Relaxed structures from a DFT study of these cases:
- a single Mo adatom on bare WC(0001), ending in W
- a 2-atom Mo cluster on bare WC(0001), ending in W
- a 3-atom Mo cluster on bare WC(0001), ending in W
- a 4-atom Mo cluster on bare WC(0001), ending in W
- a 5-atom Mo cluster on bare WC(0001), ending in W
- a 6-atom Mo cluster on bare WC(0001), ending in W

They can include metastable forms and reference structures, such as a clean host or a free molecule. Learned potentials proposed many of the starting structures, and made any amorphous part.

A slab (C36Mo6W48), relaxed in r2SCAN+rVV10 with the first 36 atoms held:
90
Lattice="10.0706 0 0 -5.0353 8.7213 0 0 0 27" pbc="T T F"
W 0 0 2
W 5.035 0 2
W 2.518 1.454 2
W 7.553 1.454 2
W 0 2.907 2
W 5.035 2.907 2
W -2.518 4.361 2
W 2.518 4.361 2
W 0 5.814 2
W 5.035 5.814 2
W -2.518 7.268 2
W 2.518 7.268 2
C 1.678 0 3.416
C 6.714 0 3.416
C -0.839 1.454 3.416
C 4.196 1.454 3.416
C 1.678 2.907 3.416
C 6.714 2.907 3.416
C -0.839 4.361 3.416
C 4.196 4.361 3.416
C -3.357 5.814 3.416
C 1.678 5.814 3.416
C -0.839 7.268 3.416
C 4.196 7.268 3.416
W 0 0 4.833
W 5.035 0 4.833
W 2.518 1.454 4.833
W 7.553 1.454 4.833
W 0 2.907 4.833
W 5.035 2.907 4.833
W -2.518 4.361 4.833
W 2.518 4.361 4.833
W 0 5.814 4.833
W 5.035 5.814 4.833
W -2.518 7.268 4.833
W 2.518 7.268 4.833
C 4.196 1.455 6.249
C 9.227 1.452 6.25
C 1.679 2.906 6.247
C -0.839 4.362 6.247
C -0.836 7.268 6.248
C 1.676 0.003 6.254
C 6.717 -0.001 6.25
C 6.712 2.905 6.257
C 4.2 4.365 6.256
C 1.681 5.816 6.251
C 6.71 5.815 6.252
C 4.198 7.264 6.258
W 5.044 0 7.664
W 10.066 0.004 7.673
W 2.515 1.448 7.67
W 7.548 1.457 7.677
W -0.003 2.908 7.661
W 5.031 2.907 7.671
W 2.52 4.359 7.657
W 7.551 4.361 7.663
W 0.007 5.815 7.659
W 5.037 5.816 7.692
W -2.518 7.27 7.659
W 2.521 7.268 7.671
C 1.67 0.023 9.096
C 4.191 1.432 9.084
C 9.216 1.475 9.079
C 1.655 2.881 9.077
C 6.704 2.886 9.098
C -0.818 4.356 9.072
C 4.202 4.391 9.133
C 1.677 5.819 9.069
C 6.712 5.816 9.103
C 4.203 7.242 9.149
C -0.798 7.273 9.063
C 1.675 8.719 9.101
W 5.043 0.011 10.447
W -0.013 2.908 10.441
W 2.45 4.351 10.429
W -2.432 7.288 10.445
W 10.032 0.045 10.498
W 7.53 1.438 10.511
W 2.499 1.462 10.492
W 5.001 2.886 10.505
W -2.474 4.337 10.471
W 0.013 5.816 10.462
W 2.489 7.228 10.497
W 5.084 5.819 10.614
Mo 6.471 3.309 12.479
Mo -3.624 8.211 12.489
Mo 3.787 4.308 12.553
Mo -2.507 5.897 12.576
Mo 4.009 7.508 12.621
Mo 5.323 5.615 13.565

A slab (C36Mo6W48), relaxed in RPBE with the first 36 atoms held:
90
Lattice="10.0706 0 0 -5.0353 8.7213 0 0 0 27" pbc="T T F"
W 0 0 2
W 5.035 0 2
W 2.518 1.454 2
W 7.553 1.454 2
W 0 2.907 2
W 5.035 2.907 2
W -2.518 4.361 2
W 2.518 4.361 2
W 0 5.814 2
W 5.035 5.814 2
W -2.518 7.268 2
W 2.518 7.268 2
C 1.678 0 3.416
C 6.714 0 3.416
C -0.839 1.454 3.416
C 4.196 1.454 3.416
C 1.678 2.907 3.416
C 6.714 2.907 3.416
C -0.839 4.361 3.416
C 4.196 4.361 3.416
C -3.357 5.814 3.416
C 1.678 5.814 3.416
C -0.839 7.268 3.416
C 4.196 7.268 3.416
W 0 0 4.833
W 5.035 0 4.833
W 2.518 1.454 4.833
W 7.553 1.454 4.833
W 0 2.907 4.833
W 5.035 2.907 4.833
W -2.518 4.361 4.833
W 2.518 4.361 4.833
W 0 5.814 4.833
W 5.035 5.814 4.833
W -2.518 7.268 4.833
W 2.518 7.268 4.833
C 1.68 0.001 6.272
C 6.717 0 6.271
C -0.84 1.454 6.272
C 4.199 1.454 6.269
C 1.681 2.909 6.268
C 6.713 2.909 6.274
C -0.844 4.362 6.267
C 4.199 4.364 6.272
C 1.683 5.815 6.271
C 6.708 5.814 6.271
C -0.843 7.266 6.266
C 4.195 7.267 6.275
W -0.002 0.004 7.71
W 2.526 1.449 7.697
W 7.553 1.457 7.707
W 0.001 2.912 7.696
W 5.036 2.911 7.707
W 2.523 4.357 7.704
W 7.542 4.37 7.705
W -0.003 5.809 7.689
W 5.03 5.817 7.72
W -2.525 7.263 7.702
W 2.519 7.266 7.708
W 0.003 8.718 7.696
C 4.218 1.446 9.125
C -0.838 1.479 9.127
C -0.841 4.371 9.121
C 1.674 5.791 9.129
C -0.854 7.239 9.117
C -3.367 8.712 9.143
C 6.713 0.004 9.157
C 1.7 2.898 9.152
C 6.698 2.935 9.157
C 4.202 4.37 9.165
C 6.692 5.814 9.165
C 4.195 7.279 9.188
W 0.032 2.966 10.539
W 2.531 4.371 10.531
W 0.002 5.81 10.502
W -2.516 7.282 10.546
W -0.019 8.665 10.517
W -0.022 0.065 10.596
W 2.557 1.411 10.551
W 7.516 1.512 10.563
W 5.015 2.894 10.586
W -2.499 4.37 10.568
W 5.023 5.809 10.57
W 2.474 7.234 10.556
Mo 6.086 0.927 12.699
Mo 1.514 2.2 12.708
Mo 6.55 3.225 12.725
Mo 3.509 8.33 12.704
Mo -3.625 8.542 12.735
Mo -1.07 1.977 12.761

A slab (C36Mo6W48), relaxed in PBEsol with the first 36 atoms held:
90
Lattice="10.0706 0 0 -5.0353 8.7213 0 0 0 27" pbc="T T F"
W 0 0 2
W 5.035 0 2
W 2.518 1.454 2
W 7.553 1.454 2
W 0 2.907 2
W 5.035 2.907 2
W -2.518 4.361 2
W 2.518 4.361 2
W 0 5.814 2
W 5.035 5.814 2
W -2.518 7.268 2
W 2.518 7.268 2
C 1.678 0 3.416
C 6.714 0 3.416
C -0.839 1.454 3.416
C 4.196 1.454 3.416
C 1.678 2.907 3.416
C 6.714 2.907 3.416
C -0.839 4.361 3.416
C 4.196 4.361 3.416
C -3.357 5.814 3.416
C 1.678 5.814 3.416
C -0.839 7.268 3.416
C 4.196 7.268 3.416
W 0 0 4.833
W 5.035 0 4.833
W 2.518 1.454 4.833
W 7.553 1.454 4.833
W 0 2.907 4.833
W 5.035 2.907 4.833
W -2.518 4.361 4.833
W 2.518 4.361 4.833
W 0 5.814 4.833
W 5.035 5.814 4.833
W -2.518 7.268 4.833
W 2.518 7.268 4.833
C 1.68 0.001 6.247
C -0.84 1.455 6.246
C 4.2 1.453 6.244
C 1.682 2.909 6.244
C 6.712 2.91 6.249
C -0.844 4.363 6.242
C 4.198 4.364 6.248
C 1.683 5.814 6.247
C 6.707 5.814 6.247
C -0.844 7.266 6.242
C 1.681 8.72 6.246
C 4.195 7.266 6.251
W -0.004 5.809 7.647
W -0.001 0.004 7.665
W 2.528 1.449 7.652
W 7.553 1.458 7.659
W 0.002 2.914 7.651
W 5.036 2.912 7.663
W 2.524 4.356 7.663
W 7.541 4.372 7.66
W 5.029 5.818 7.678
W -2.525 7.262 7.659
W 2.519 7.265 7.666
W 0.004 8.717 7.653
C 6.714 0.001 9.088
C 4.225 1.445 9.06
C -0.837 1.484 9.054
C 1.703 2.898 9.086
C 6.695 2.94 9.084
C -0.842 4.375 9.054
C 4.201 4.371 9.102
C 1.671 5.785 9.067
C 6.687 5.816 9.101
C -0.855 7.235 9.054
C 4.195 7.278 9.121
C -3.365 8.713 9.073
W 0 5.809 10.419
W -0.015 8.657 10.433
W -0.021 0.077 10.506
W 2.568 1.406 10.459
W 7.516 1.519 10.464
W 5.018 2.893 10.497
W 0.03 2.971 10.45
W -2.502 4.369 10.48
W 2.53 4.362 10.451
W 5.018 5.812 10.489
W 2.468 7.232 10.467
W -2.521 7.287 10.462
Mo 6.103 0.927 12.547
Mo 1.456 2.159 12.547
Mo -1.086 1.956 12.624
Mo 6.579 3.199 12.578
Mo 3.502 8.342 12.552
Mo -3.625 8.523 12.585

A slab (C36Mo6W48), relaxed in RPBE with the first 36 atoms held:
90
Lattice="10.0706 0 0 -5.0353 8.7213 0 0 0 27" pbc="T T F"
W 0 0 2
W 5.035 0 2
W 2.518 1.454 2
W 7.553 1.454 2
W 0 2.907 2
W 5.035 2.907 2
W -2.518 4.361 2
W 2.518 4.361 2
W 0 5.814 2
W 5.035 5.814 2
W -2.518 7.268 2
W 2.518 7.268 2
C 1.678 0 3.416
C 6.714 0 3.416
C -0.839 1.454 3.416
C 4.196 1.454 3.416
C 1.678 2.907 3.416
C 6.714 2.907 3.416
C -0.839 4.361 3.416
C 4.196 4.361 3.416
C -3.357 5.814 3.416
C 1.678 5.814 3.416
C -0.839 7.268 3.416
C 4.196 7.268 3.416
W 0 0 4.833
W 5.035 0 4.833
W 2.518 1.454 4.833
W 7.553 1.454 4.833
W 0 2.907 4.833
W 5.035 2.907 4.833
W -2.518 4.361 4.833
W 2.518 4.361 4.833
W 0 5.814 4.833
W 5.035 5.814 4.833
W -2.518 7.268 4.833
W 2.518 7.268 4.833
C 1.676 0.003 6.273
C 4.196 1.456 6.268
C 9.228 1.452 6.268
C 1.68 2.907 6.266
C 6.712 2.905 6.275
C -0.84 4.362 6.266
C 4.2 4.365 6.274
C 1.68 5.816 6.27
C 6.71 5.815 6.271
C -0.837 7.268 6.267
C 4.199 7.264 6.277
C 1.681 8.72 6.268
W 5.042 0.001 7.698
W 10.067 0.003 7.708
W 2.516 1.449 7.705
W 7.549 1.456 7.71
W -0.002 2.907 7.696
W 5.031 2.907 7.707
W 2.52 4.36 7.694
W 7.55 4.361 7.698
W 0.005 5.814 7.694
W 5.037 5.816 7.727
W -2.519 7.27 7.696
W 2.521 7.267 7.705
C 4.191 1.437 9.137
C 9.218 1.47 9.132
C 1.659 2.885 9.131
C -0.821 4.355 9.125
C 1.676 5.819 9.123
C -0.805 7.274 9.117
C 1.671 0.02 9.154
C 6.706 2.886 9.153
C 4.203 4.392 9.188
C 6.708 5.816 9.158
C 4.204 7.241 9.202
C 1.676 8.719 9.151
W 5.038 0.009 10.511
W -0.012 2.906 10.506
W -2.478 4.339 10.537
W 2.456 4.355 10.503
W 0.008 5.815 10.529
W -2.439 7.284 10.518
W 10.039 0.043 10.567
W 7.538 1.435 10.578
W 2.505 1.464 10.563
W 5.009 2.887 10.576
W 2.488 7.236 10.561
W 5.072 5.812 10.684
Mo 6.491 3.298 12.587
Mo -3.625 8.207 12.61
Mo 3.788 4.24 12.673
Mo -2.5 5.882 12.711
Mo 3.996 7.522 12.729
Mo 5.309 5.612 13.695

A slab (C36Mo6W48), relaxed in PBEsol with the first 36 atoms held:
90
Lattice="10.0706 0 0 -5.0353 8.7213 0 0 0 27" pbc="T T F"
W 0 0 2
W 5.035 0 2
W 2.518 1.454 2
W 7.553 1.454 2
W 0 2.907 2
W 5.035 2.907 2
W -2.518 4.361 2
W 2.518 4.361 2
W 0 5.814 2
W 5.035 5.814 2
W -2.518 7.268 2
W 2.518 7.268 2
C 1.678 0 3.416
C 6.714 0 3.416
C -0.839 1.454 3.416
C 4.196 1.454 3.416
C 1.678 2.907 3.416
C 6.714 2.907 3.416
C -0.839 4.361 3.416
C 4.196 4.361 3.416
C -3.357 5.814 3.416
C 1.678 5.814 3.416
C -0.839 7.268 3.416
C 4.196 7.268 3.416
W 0 0 4.833
W 5.035 0 4.833
W 2.518 1.454 4.833
W 7.553 1.454 4.833
W 0 2.907 4.833
W 5.035 2.907 4.833
W -2.518 4.361 4.833
W 2.518 4.361 4.833
W 0 5.814 4.833
W 5.035 5.814 4.833
W -2.518 7.268 4.833
W 2.518 7.268 4.833
C 1.676 0.004 6.249
C 4.195 1.456 6.244
C 9.228 1.452 6.244
C 1.679 2.906 6.242
C -0.839 4.362 6.241
C 4.2 4.365 6.25
C 1.68 5.816 6.245
C 6.71 5.815 6.246
C -0.836 7.267 6.243
C 1.681 8.72 6.244
C 6.712 2.904 6.251
C 4.198 7.264 6.252
W 5.043 0.001 7.655
W 10.066 0.003 7.665
W 2.515 1.449 7.664
W 7.548 1.456 7.667
W -0.001 2.907 7.654
W 5.031 2.906 7.662
W 2.52 4.359 7.65
W 7.552 4.361 7.653
W 0.007 5.815 7.652
W 5.037 5.816 7.681
W -2.518 7.271 7.65
W 2.521 7.268 7.662
C 1.669 0.024 9.086
C 4.188 1.434 9.073
C 9.217 1.474 9.068
C 1.657 2.882 9.07
C 6.707 2.882 9.081
C -0.816 4.355 9.06
C 4.201 4.39 9.117
C 1.676 5.821 9.058
C 6.711 5.816 9.087
C 4.203 7.239 9.133
C -0.798 7.275 9.051
C 1.675 8.72 9.086
W 5.038 0.01 10.428
W -0.014 2.907 10.425
W -2.473 4.335 10.447
W 2.45 4.357 10.416
W 0.01 5.816 10.445
W -2.433 7.291 10.425
W 10.031 0.04 10.479
W 7.536 1.436 10.489
W 2.502 1.46 10.479
W 5.009 2.885 10.486
W 2.487 7.237 10.473
W 5.079 5.802 10.591
Mo 6.489 3.307 12.464
Mo 3.811 4.204 12.519
Mo -2.514 5.876 12.547
Mo -3.654 8.165 12.478
Mo 4.016 7.455 12.591
Mo 5.333 5.566 13.501
